Relaxed structures from a DFT study of As on Ga's site at the intrinsic stacking fault on (111) in GaN (F-43m)

They can include metastable forms and reference structures, such as a clean host or a free molecule. Learned potentials proposed many of the starting structures, and made any amorphous part.

A guest at one site (AsGa95N96), relaxed in r2SCAN:
192
Lattice="9.543 -5.5097 0 0 11.0193 0 0 0 20.7713" pbc="T T T"
Ga 4.775 -2.754 0.002
Ga 7.962 -2.76 0.002
Ga 6.363 -0.003 0.002
Ga 4.766 2.75 0.002
Ga 7.953 2.755 0.002
Ga 0.004 5.509 0.002
Ga 3.181 5.509 0.002
Ga 6.364 5.507 0.002
Ga 1.592 8.272 0.002
Ga 3.193 -0.007 0.085
Ga 1.592 2.766 0.085
Ga 9.534 5.502 0.086
N 4.766 2.75 1.95
N 4.783 -2.759 1.951
N 7.962 -2.76 1.95
N 3.223 -0.024 2.034
N 6.372 -0.007 1.951
N 1.593 2.8 2.034
N 7.945 2.751 1.951
N 0.004 5.519 1.951
N 3.181 5.519 1.951
N 6.356 5.502 1.951
N 9.505 5.486 2.035
N 1.592 8.272 1.95
Ga 1.592 -0.912 2.619
Ga 4.799 -0.934 2.634
Ga 7.964 -0.922 2.596
Ga 0.009 1.832 2.619
Ga 3.177 1.832 2.619
Ga 6.357 1.829 2.596
Ga 1.593 4.62 2.633
Ga 4.764 4.588 2.596
Ga 7.928 4.575 2.634
Ga 6.371 7.338 2.596
Ga 0 7.355 2.596
Ga 3.185 7.355 2.596
N 7.96 -0.92 4.547
N 6.36 1.832 4.547
N 4.768 4.589 4.547
N 6.368 7.342 4.547
N 0.001 7.351 4.547
N 3.184 7.351 4.547
N 4.79 -0.928 4.577
N 0 1.837 4.57
N 3.185 1.837 4.57
N 1.593 4.609 4.577
N 7.938 4.581 4.577
N 1.593 10.098 4.57
Ga 3.187 -1.836 5.201
Ga 6.377 -1.845 5.203
Ga 1.593 0.918 5.205
Ga 4.774 0.913 5.201
Ga 7.955 0.918 5.189
Ga 0.005 3.675 5.201
Ga 3.18 3.675 5.201
Ga 6.351 3.665 5.203
Ga 9.541 3.674 5.201
Ga 1.593 6.442 5.203
Ga 4.774 6.427 5.189
Ga 7.954 6.423 5.201
N 6.37 -1.841 7.15
N 7.955 0.918 7.139
N 1.593 6.434 7.15
N 4.774 6.427 7.139
N 3.185 -1.838 7.15
N 1.593 0.918 7.154
N 4.775 0.917 7.15
N 0.002 3.674 7.15
N 3.183 3.674 7.15
N 6.358 3.669 7.15
N 7.953 6.426 7.15
N 0 9.181 7.15
Ga 4.776 -2.757 7.788
Ga 7.958 -2.757 7.794
Ga 0.001 -0.002 7.791
Ga 3.185 -0.002 7.791
Ga 6.367 -0.002 7.788
Ga 1.593 2.756 7.791
Ga 4.771 2.753 7.794
Ga 7.952 2.752 7.788
Ga 0.002 5.512 7.788
Ga 3.184 5.512 7.788
Ga 6.361 5.508 7.788
Ga 1.593 8.267 7.794
N 7.954 -2.755 9.739
N 3.185 -0.002 9.738
N 6.367 0 9.735
N 1.593 2.756 9.738
N 4.775 2.755 9.739
N 7.954 2.752 9.735
N 0.001 5.511 9.735
N 3.185 5.511 9.735
N 6.362 5.51 9.735
N 1.593 8.263 9.739
N 4.775 8.262 9.735
N 0 11.018 9.738
Ga 7.952 -4.592 10.375
Ga 3.185 -1.84 10.375
Ga 6.361 -1.836 10.376
Ga 1.593 0.918 10.372
Ga 4.777 0.918 10.375
Ga 7.955 0.918 10.381
Ga 0.001 3.675 10.375
Ga 3.185 3.675 10.375
Ga 6.367 3.674 10.376
Ga 1.593 6.424 10.376
Ga 4.774 6.427 10.381
Ga 0.001 9.18 10.375
N 7.951 -4.589 12.321
N 6.355 -1.832 12.322
N 9.541 -1.835 12.321
N 1.593 0.918 12.318
N 4.778 0.92 12.321
N 7.955 0.918 12.33
N 3.188 3.675 12.321
N 6.373 3.678 12.322
N 1.593 6.417 12.322
N 4.774 6.427 12.33
N 0.003 9.177 12.321
N 3.183 9.177 12.321
Ga 3.187 -0.003 12.946
Ga 1.593 2.759 12.946
Ga 9.541 5.507 12.946
Ga 4.772 -2.756 12.971
Ga 7.945 -2.75 12.953
Ga 6.363 0.001 12.971
Ga 4.784 2.76 12.952
Ga 7.957 2.754 12.971
Ga 0.001 5.508 12.971
Ga 3.184 5.508 12.971
Ga 6.365 5.511 12.971
Ga 1.593 8.253 12.953
N 4.771 -2.755 14.923
N 7.938 -2.746 14.898
N 3.188 -0.003 14.895
N 6.363 0.002 14.923
N 1.593 2.76 14.894
N 4.79 2.764 14.897
N 7.957 2.754 14.923
N 0.001 5.507 14.923
N 3.184 5.507 14.923
N 6.366 5.511 14.923
N 9.54 5.506 14.895
N 1.593 8.246 14.898
Ga 9.534 -3.667 15.496
Ga 3.195 1.843 15.495
Ga 1.593 10.088 15.496
Ga 6.363 -3.672 15.568
Ga 4.773 -0.918 15.564
Ga 7.953 -0.919 15.568
Ga 6.366 1.838 15.568
Ga 1.593 4.59 15.564
Ga 4.776 4.591 15.568
Ga 7.955 4.591 15.564
Ga 0.003 7.344 15.568
Ga 3.182 7.344 15.568
N 9.519 -3.659 17.434
N 3.211 1.852 17.433
N 1.592 10.072 17.435
N 6.365 -3.674 17.521
N 4.774 -0.919 17.516
N 7.955 -0.92 17.521
N 6.363 1.836 17.521
N 1.593 4.591 17.516
N 4.773 4.59 17.521
N 7.955 4.591 17.516
N 0.003 7.347 17.521
N 3.182 7.347 17.521
Ga 3.195 -1.84 18.174
Ga 6.366 -1.838 18.174
As 1.593 0.919 18.18
Ga 4.783 0.909 18.174
Ga 7.955 0.918 18.174
Ga 0.006 3.684 18.174
Ga 3.18 3.685 18.174
Ga 6.362 3.671 18.174
Ga 9.533 3.67 18.174
Ga 1.593 6.43 18.174
Ga 4.774 6.427 18.174
Ga 7.946 6.418 18.174
N 7.963 -4.598 20.122
N 3.183 -1.828 20.122
N 6.368 -1.84 20.12
N 4.765 0.912 20.121
N 7.954 0.917 20.122
N 0.011 3.667 20.122
N 3.174 3.667 20.121
N 6.36 3.67 20.12
N 1.592 6.431 20.12
N 4.773 6.427 20.122
N 0.001 9.192 20.122
N 1.592 0.917 20.563

A guest at one site (AsGa95N96), relaxed in r2SCAN:
192
Lattice="9.543 -5.5097 0 0 11.0193 0 0 0 20.7713" pbc="T T T"
Ga 6.388 0.018 0
Ga 7.943 2.795 0.022
Ga 0 5.512 0.001
Ga 3.155 5.528 0
Ga 1.6 8.305 0.022
As 0 0.195 0.064
N 7.959 -2.791 1.941
N 3.183 -0.027 1.947
N 1.584 2.719 1.941
N 4.767 2.734 1.948
N 0 5.489 1.949
N 6.36 5.483 1.947
N 4.776 8.244 1.948
N 6.368 -0.023 1.95
N 7.944 2.73 1.961
N 3.175 5.487 1.95
N 1.598 8.24 1.961
N 0 10.916 2.2
Ga 4.778 -0.941 2.6
Ga 7.957 -0.948 2.595
Ga 0 1.794 2.626
Ga 3.177 1.811 2.597
Ga 6.353 1.81 2.602
Ga 1.586 4.561 2.595
Ga 4.765 4.569 2.6
Ga 0 7.326 2.602
Ga 3.189 7.319 2.602
Ga 6.365 7.32 2.597
Ga 7.92 4.541 2.667
Ga 1.623 10.05 2.667
N 4.777 -0.94 4.55
N 7.955 -0.935 4.545
N 3.177 1.817 4.547
N 1.588 4.575 4.545
N 4.765 4.57 4.55
N 0 7.333 4.549
N 6.365 7.326 4.547
N 0 1.828 4.576
N 6.355 1.816 4.551
N 7.924 4.56 4.608
N 3.188 7.326 4.551
N 1.619 10.07 4.608
Ga 6.368 -1.855 5.195
Ga 1.591 0.899 5.21
Ga 4.767 0.897 5.197
Ga 7.951 0.903 5.193
Ga 6.342 3.645 5.223
Ga 0 3.662 5.205
Ga 3.175 3.654 5.195
Ga 1.592 6.413 5.193
Ga 4.776 6.406 5.197
Ga 7.952 6.409 5.21
Ga 0 9.169 5.209
Ga 3.201 9.155 5.223
N 6.365 -1.848 7.145
N 4.769 0.905 7.146
N 7.952 0.909 7.143
N 3.178 3.662 7.145
N 1.591 6.418 7.143
N 4.774 6.415 7.146
N 1.591 0.909 7.157
N 0 3.668 7.152
N 6.352 3.656 7.166
N 7.952 6.419 7.157
N 0 9.17 7.158
N 3.191 9.166 7.166
Ga 7.955 -2.762 7.797
Ga 3.181 -0.012 7.798
Ga 6.362 -0.01 7.791
Ga 1.588 2.747 7.797
Ga 4.763 2.74 7.801
Ga 7.951 2.744 7.797
Ga 0 5.504 7.794
Ga 3.181 5.5 7.791
Ga 6.362 5.498 7.798
Ga 1.592 8.253 7.797
Ga 4.78 8.25 7.801
Ga 0 11.009 7.799
N 7.953 -2.755 9.743
N 3.181 -0.002 9.743
N 6.362 -0.002 9.739
N 1.589 2.755 9.743
N 4.768 2.751 9.746
N 7.953 2.75 9.743
N 0 5.51 9.741
N 3.18 5.507 9.739
N 6.362 5.507 9.743
N 1.59 8.26 9.743
N 4.775 8.26 9.746
N 0 11.017 9.745
Ga 7.952 -4.592 10.385
Ga 6.363 -1.837 10.387
Ga 1.59 0.918 10.385
Ga 4.772 0.915 10.386
Ga 7.952 0.915 10.387
Ga 0 3.675 10.386
Ga 3.18 3.673 10.387
Ga 6.362 3.67 10.382
Ga 1.59 6.425 10.387
Ga 4.771 6.424 10.386
Ga 0 9.18 10.385
Ga 3.181 9.18 10.382
N 7.952 -4.583 12.331
N 3.176 -1.83 12.327
N 6.36 -1.83 12.332
N 1.59 0.927 12.331
N 4.773 0.923 12.332
N 7.953 0.922 12.335
N 0 3.683 12.334
N 3.182 3.68 12.332
N 6.366 3.68 12.327
N 1.59 6.431 12.335
N 4.769 6.433 12.332
N 0 9.188 12.332
Ga 4.766 -2.746 12.967
Ga 7.952 -2.745 12.972
Ga 0 0.007 12.969
Ga 3.181 0.007 12.969
Ga 6.362 0.005 12.978
Ga 1.59 2.764 12.972
Ga 4.777 2.763 12.967
Ga 7.954 2.759 12.973
Ga 0 5.518 12.983
Ga 3.181 5.515 12.978
Ga 6.362 5.516 12.97
Ga 1.589 8.269 12.973
N 4.758 -2.735 14.912
N 7.951 -2.737 14.92
N 0 0.013 14.918
N 3.181 0.016 14.917
N 6.361 0.012 14.928
N 1.591 2.773 14.92
N 4.785 2.775 14.912
N 7.955 2.765 14.921
N 0 5.529 14.937
N 3.181 5.522 14.928
N 6.362 5.526 14.917
N 1.588 8.274 14.921
Ga 6.349 -3.649 15.545
Ga 3.194 1.861 15.545
Ga 1.592 -0.908 15.555
Ga 4.767 -0.903 15.569
Ga 7.952 -0.903 15.577
Ga 6.365 1.85 15.57
Ga 0 1.853 15.558
Ga 1.591 4.607 15.577
Ga 4.776 4.607 15.569
Ga 7.951 4.602 15.555
Ga 0 7.368 15.583
Ga 3.178 7.359 15.57
N 6.333 -3.634 17.481
N 1.597 -0.904 17.503
N 4.766 -0.896 17.52
N 7.955 -0.896 17.529
N 0 1.848 17.509
N 3.21 1.876 17.481
N 6.369 1.854 17.519
N 1.588 4.614 17.529
N 4.777 4.614 17.52
N 7.946 4.606 17.503
N 0 7.392 17.545
N 3.174 7.363 17.519
Ga 7.915 -4.567 18.097
Ga 1.628 0.943 18.097
Ga 3.182 -1.822 18.165
Ga 6.357 -1.814 18.166
Ga 4.776 0.94 18.165
Ga 7.957 0.944 18.177
Ga 0 3.684 18.168
Ga 3.186 3.696 18.166
Ga 6.361 3.688 18.165
Ga 4.767 6.45 18.165
Ga 1.586 6.454 18.177
Ga 0 9.242 18.166
N 1.758 0.946 20.005
N 7.785 6.456 20.005
N 3.188 -1.835 20.117
N 6.36 -1.814 20.118
N 4.812 0.931 20.117
N 7.976 0.959 20.128
N 0 3.667 20.119
N 3.183 3.696 20.118
N 6.354 3.675 20.117
N 4.731 6.44 20.117
N 1.567 6.468 20.128
N 0 9.334 20.167
Ga 4.777 -2.752 20.769
Ga 7.938 -2.758 20.756
Ga 3.242 -0.009 20.761
Ga 1.605 2.752 20.756
Ga 4.766 2.757 20.769
Ga 6.301 5.501 20.761

A guest at one site (AsGa95N96), relaxed in r2SCAN:
192
Lattice="9.543 -5.5097 0 0 11.0193 0 0 0 20.7713" pbc="T T T"
Ga 7.965 -2.751 0.008
Ga 4.776 -2.74 0.001
As 0.026 0.019 0.041
Ga 6.399 -0.01 0.002
Ga 7.909 2.726 0.017
Ga 0.014 5.508 0.001
Ga 3.189 5.548 0.002
Ga 6.313 5.489 0.017
Ga 1.599 8.276 0.009
N 3.158 -0.008 1.938
N 1.571 2.74 1.938
N 4.75 2.744 1.949
N 7.939 -2.768 1.953
N 6.35 -0.017 1.955
N 9.53 -0.008 1.951
N 7.921 2.732 1.963
N 3.159 5.509 1.955
N 6.326 5.496 1.963
N 1.572 8.261 1.953
N 4.757 8.259 1.951
N 9.454 5.459 2.073
Ga 9.524 -3.674 2.616
Ga 4.751 -0.925 2.597
Ga 7.94 -0.927 2.603
Ga 3.159 1.825 2.593
Ga 6.33 1.815 2.606
Ga 9.524 1.827 2.601
Ga 1.573 4.579 2.597
Ga 4.736 4.577 2.606
Ga 3.167 7.342 2.603
Ga 6.343 7.337 2.601
Ga 1.579 10.086 2.616
Ga 7.872 4.546 2.657
N 4.756 -0.926 4.548
N 3.164 1.828 4.546
N 9.529 1.831 4.549
N 1.575 4.584 4.547
N 6.349 7.339 4.549
N 9.529 -3.677 4.56
N 7.94 -0.925 4.551
N 6.342 1.825 4.555
N 4.751 4.581 4.555
N 7.915 4.571 4.593
N 3.168 7.341 4.551
N 1.579 10.093 4.56
Ga 6.349 -1.843 5.195
Ga 9.53 -1.84 5.203
Ga 1.578 0.912 5.202
Ga 4.752 0.908 5.199
Ga 7.938 0.913 5.197
Ga 3.162 3.663 5.199
Ga 6.33 3.656 5.221
Ga 9.526 3.665 5.204
Ga 1.578 6.421 5.195
Ga 4.758 6.42 5.197
Ga 7.936 6.419 5.204
Ga 3.171 9.175 5.203
N 6.354 -1.839 7.143
N 9.535 -1.838 7.149
N 1.582 0.915 7.149
N 4.761 0.913 7.147
N 7.945 0.916 7.145
N 3.171 3.668 7.147
N 1.583 6.425 7.143
N 4.764 6.424 7.145
N 3.175 9.178 7.149
N 6.347 3.665 7.163
N 9.536 3.669 7.15
N 7.944 6.426 7.15
Ga 7.945 -2.756 7.796
Ga 3.173 -0.005 7.796
Ga 6.355 -0.003 7.793
Ga 9.536 -0.001 7.795
Ga 4.758 2.748 7.802
Ga 1.581 2.752 7.796
Ga 7.945 2.751 7.797
Ga 3.174 5.507 7.793
Ga 6.354 5.507 7.797
Ga 9.535 5.506 7.796
Ga 1.584 8.26 7.796
Ga 4.766 8.261 7.795
N 4.772 -2.754 9.741
N 7.951 -2.752 9.741
N -0.001 0.001 9.742
N 3.18 0 9.742
N 6.362 0.001 9.739
N 1.589 2.756 9.742
N 4.77 2.755 9.745
N 7.954 2.755 9.741
N 0 5.512 9.741
N 3.181 5.512 9.739
N 6.362 5.513 9.741
N 1.591 8.264 9.741
Ga 7.953 -4.589 10.387
Ga 3.182 -1.837 10.386
Ga 6.362 -1.835 10.388
Ga 9.542 -1.833 10.386
Ga 1.591 0.92 10.386
Ga 4.772 0.918 10.386
Ga 7.953 0.919 10.388
Ga 3.18 3.676 10.386
Ga 6.365 3.676 10.381
Ga 1.591 6.429 10.388
Ga 4.771 6.43 10.388
Ga 0.002 9.184 10.387
N 7.961 -4.584 12.333
N 3.189 -1.834 12.332
N 6.368 -1.831 12.335
N 1.598 0.924 12.331
N 4.78 0.923 12.331
N 7.959 0.923 12.335
N 0.005 3.681 12.332
N 3.188 3.68 12.331
N 6.377 3.683 12.325
N 1.597 6.432 12.335
N 4.778 6.433 12.335
N 0.01 9.189 12.333
Ga 4.779 -2.75 12.981
Ga 7.96 -2.747 12.978
Ga 0.009 0.007 12.976
Ga 3.19 0.003 12.972
Ga 6.369 0.006 12.98
Ga 1.597 2.763 12.972
Ga 4.788 2.766 12.96
Ga 7.963 2.762 12.976
Ga 0.007 5.516 12.981
Ga 3.188 5.515 12.98
Ga 6.372 5.517 12.975
Ga 1.599 8.269 12.978
N 4.785 -2.746 14.93
N 7.966 -2.743 14.927
N 0.015 0.01 14.925
N 3.196 0.008 14.918
N 6.375 0.01 14.929
N 1.604 2.766 14.918
N 4.807 2.777 14.899
N 7.972 2.765 14.924
N 0.014 5.519 14.931
N 3.195 5.518 14.929
N 6.38 5.523 14.924
N 1.606 8.273 14.927
Ga 3.218 1.86 15.53
Ga 6.377 -3.661 15.574
Ga 1.607 -0.908 15.569
Ga 4.784 -0.907 15.577
Ga 7.966 -0.908 15.577
Ga 0.015 1.848 15.569
Ga 6.381 1.849 15.57
Ga 1.605 4.598 15.577
Ga 4.791 4.603 15.57
Ga 7.967 4.601 15.568
Ga 0.017 7.356 15.574
Ga 3.195 7.355 15.577
N 3.254 1.88 17.445
N 6.384 -3.661 17.527
N 1.605 -0.902 17.521
N 4.786 -0.906 17.528
N 7.97 -0.909 17.527
N 0.02 1.843 17.521
N 6.393 1.851 17.518
N 1.607 4.6 17.528
N 4.798 4.613 17.518
N 7.967 4.601 17.521
N 0.02 7.362 17.528
N 3.197 7.359 17.527
Ga 1.67 0.965 18.109
Ga 7.972 -4.587 18.155
Ga 3.193 -1.822 18.173
Ga 6.378 -1.824 18.173
Ga 4.796 0.939 18.167
Ga 7.973 0.929 18.173
Ga 0.018 3.678 18.173
Ga 3.21 3.686 18.167
Ga 6.375 3.682 18.17
Ga 1.608 6.437 18.173
Ga 4.789 6.442 18.173
Ga 0.013 9.201 18.156
N 1.941 1.121 19.948
N 3.182 -1.822 20.125
N 6.379 -1.844 20.125
N 4.859 0.923 20.117
N 7.977 0.908 20.123
N 0.012 3.668 20.125
N 3.227 3.748 20.117
N 6.359 3.672 20.122
N 9.492 3.654 20.137
N 1.591 6.449 20.125
N 7.906 6.396 20.136
N 4.773 6.456 20.123
Ga 3.244 0.032 20.743
Ga 1.649 2.794 20.743
Ga 4.766 2.753 20.762

A guest at one site (AsGa95N96), relaxed in r2SCAN:
192
Lattice="9.543 -5.5097 0 0 11.0193 0 0 0 20.7713" pbc="T T T"
Ga 4.774 -2.757 0.003
Ga 7.956 -2.744 0.003
As 0 -0.001 0.008
Ga 3.19 -0.01 0.003
Ga 6.362 -0.001 0.003
Ga 1.587 2.766 0.003
Ga 4.769 2.753 0.003
Ga 7.94 2.751 0.003
Ga 0 5.511 0.003
Ga 3.181 5.509 0.003
Ga 6.353 5.5 0.003
Ga 1.603 8.261 0.003
N 4.775 -2.758 1.949
N 4.768 2.752 1.949
N 0 5.513 1.949
N 7.961 -2.76 1.951
N 3.173 -0.006 1.95
N 6.362 -0.001 1.95
N 1.582 2.749 1.951
N 7.952 2.764 1.95
N 3.181 5.509 1.95
N 6.37 5.504 1.95
N 1.591 8.274 1.95
N 0 -0.001 2.391
Ga 6.369 -3.678 2.602
Ga 4.771 -0.921 2.602
Ga 7.955 -0.918 2.602
Ga 3.174 1.832 2.602
Ga 6.36 1.837 2.602
Ga 1.588 4.591 2.602
Ga 4.772 4.589 2.602
Ga 3.182 7.347 2.602
Ga 0 7.354 2.602
Ga 1.601 -0.925 2.685
Ga 0 1.848 2.685
Ga 7.942 4.585 2.685
N 6.369 -3.678 4.55
N 1.63 -0.942 4.634
N 4.779 -0.925 4.551
N 7.954 -0.909 4.551
N 3.174 1.832 4.55
N 6.353 1.832 4.551
N 0 1.882 4.634
N 1.589 4.6 4.551
N 4.764 4.584 4.551
N 7.913 4.568 4.634
N 3.19 7.342 4.551
N 0 7.354 4.55
Ga 7.959 -4.596 5.218
Ga 3.207 -1.852 5.233
Ga 6.371 -1.84 5.197
Ga 1.584 0.914 5.218
Ga 4.765 0.911 5.197
Ga 7.95 0.927 5.197
Ga 0 3.702 5.233
Ga 3.172 3.67 5.197
Ga 6.336 3.657 5.233
Ga 1.593 6.436 5.197
Ga 4.778 6.42 5.197
Ga 0 9.19 5.218
N 6.367 -1.838 7.147
N 4.768 0.914 7.147
N 7.951 0.922 7.147
N 3.176 3.671 7.147
N 1.592 6.432 7.147
N 4.775 6.424 7.147
N 7.95 -4.591 7.169
N 3.197 -1.847 7.176
N 1.593 0.919 7.169
N 0 3.691 7.176
N 6.346 3.663 7.176
N 0 9.179 7.169
Ga 4.784 -2.763 7.805
Ga 7.955 -2.753 7.802
Ga 0 -0.001 7.805
Ga 3.182 -0.005 7.802
Ga 6.362 -0.001 7.792
Ga 4.759 2.747 7.805
Ga 1.588 2.757 7.802
Ga 7.949 2.755 7.802
Ga 0 5.523 7.805
Ga 3.181 5.509 7.792
Ga 6.361 5.505 7.802
Ga 1.594 8.265 7.802
N 4.777 -2.759 9.75
N 7.952 -2.754 9.749
N 3.183 -0.001 9.749
N 6.362 -0.001 9.741
N 1.591 2.756 9.749
N 4.766 2.751 9.75
N 7.951 2.753 9.748
N 3.181 5.509 9.741
N 6.36 5.508 9.748
N 1.592 8.262 9.749
N 0 -0.001 9.751
N 0 5.515 9.75
Ga 7.951 -4.591 10.386
Ga 3.183 -1.839 10.384
Ga 6.363 -1.835 10.389
Ga 1.592 0.918 10.386
Ga 4.772 0.916 10.389
Ga 7.95 0.918 10.389
Ga 0 3.675 10.384
Ga 3.18 3.674 10.389
Ga 6.36 3.671 10.384
Ga 1.593 6.427 10.389
Ga 4.77 6.425 10.389
Ga 0 9.181 10.386
N 7.951 -4.591 12.333
N 3.179 -1.836 12.331
N 6.36 -1.835 12.336
N 1.592 0.919 12.333
N 4.774 0.918 12.336
N 7.952 0.915 12.336
N 0 3.671 12.331
N 3.183 3.675 12.336
N 6.363 3.673 12.331
N 1.591 6.424 12.336
N 4.768 6.428 12.336
N 0 9.18 12.333
Ga 4.768 -2.753 12.972
Ga 7.951 -2.754 12.969
Ga 0 -0.001 12.966
Ga 3.183 0 12.969
Ga 6.362 -0.001 12.98
Ga 1.592 2.756 12.969
Ga 4.775 2.756 12.972
Ga 7.952 2.752 12.969
Ga 0 5.505 12.972
Ga 3.181 5.509 12.98
Ga 6.36 5.51 12.969
Ga 1.591 8.262 12.969
N 4.763 -2.751 14.92
N 7.948 -2.754 14.918
N 0 -0.001 14.915
N 3.185 0.002 14.918
N 6.362 -0.001 14.93
N 7.953 2.75 14.918
N 1.595 2.756 14.918
N 4.78 2.759 14.92
N 0 5.499 14.92
N 3.181 5.509 14.93
N 6.358 5.512 14.918
N 1.59 8.259 14.918
Ga 1.594 -0.921 15.546
Ga 0 1.84 15.546
Ga 7.949 4.588 15.546
Ga 6.352 -3.668 15.553
Ga 4.77 -0.917 15.571
Ga 7.951 -0.921 15.571
Ga 3.191 1.842 15.553
Ga 6.364 1.836 15.571
Ga 1.591 4.589 15.571
Ga 4.773 4.593 15.571
Ga 0 7.334 15.553
Ga 3.179 7.346 15.571
N 6.346 -3.664 17.498
N 1.595 -0.922 17.495
N 4.77 -0.917 17.523
N 7.951 -0.922 17.523
N 0 1.841 17.495
N 3.198 1.845 17.498
N 6.365 1.836 17.523
N 1.592 4.588 17.523
N 4.773 4.593 17.523
N 7.948 4.588 17.494
N 0 7.326 17.498
N 3.178 7.346 17.523
Ga 7.941 -4.586 18.096
Ga 1.602 0.924 18.096
Ga 0 9.169 18.095
Ga 3.18 -1.837 18.164
Ga 6.36 -1.837 18.168
Ga 4.773 0.919 18.168
Ga 7.953 0.915 18.168
Ga 0 3.671 18.164
Ga 3.183 3.673 18.168
Ga 6.363 3.673 18.164
Ga 1.59 6.425 18.168
Ga 4.77 6.429 18.168
N 1.618 0.933 20.034
N 7.926 6.442 20.034
N 0 9.151 20.034
N 3.181 -1.837 20.116
N 6.363 -1.839 20.121
N 4.77 0.918 20.121
N 7.953 0.918 20.121
N 0 3.672 20.116
N 3.18 3.671 20.121
N 6.362 3.672 20.116
N 1.59 6.428 20.121
N 4.773 6.427 20.121
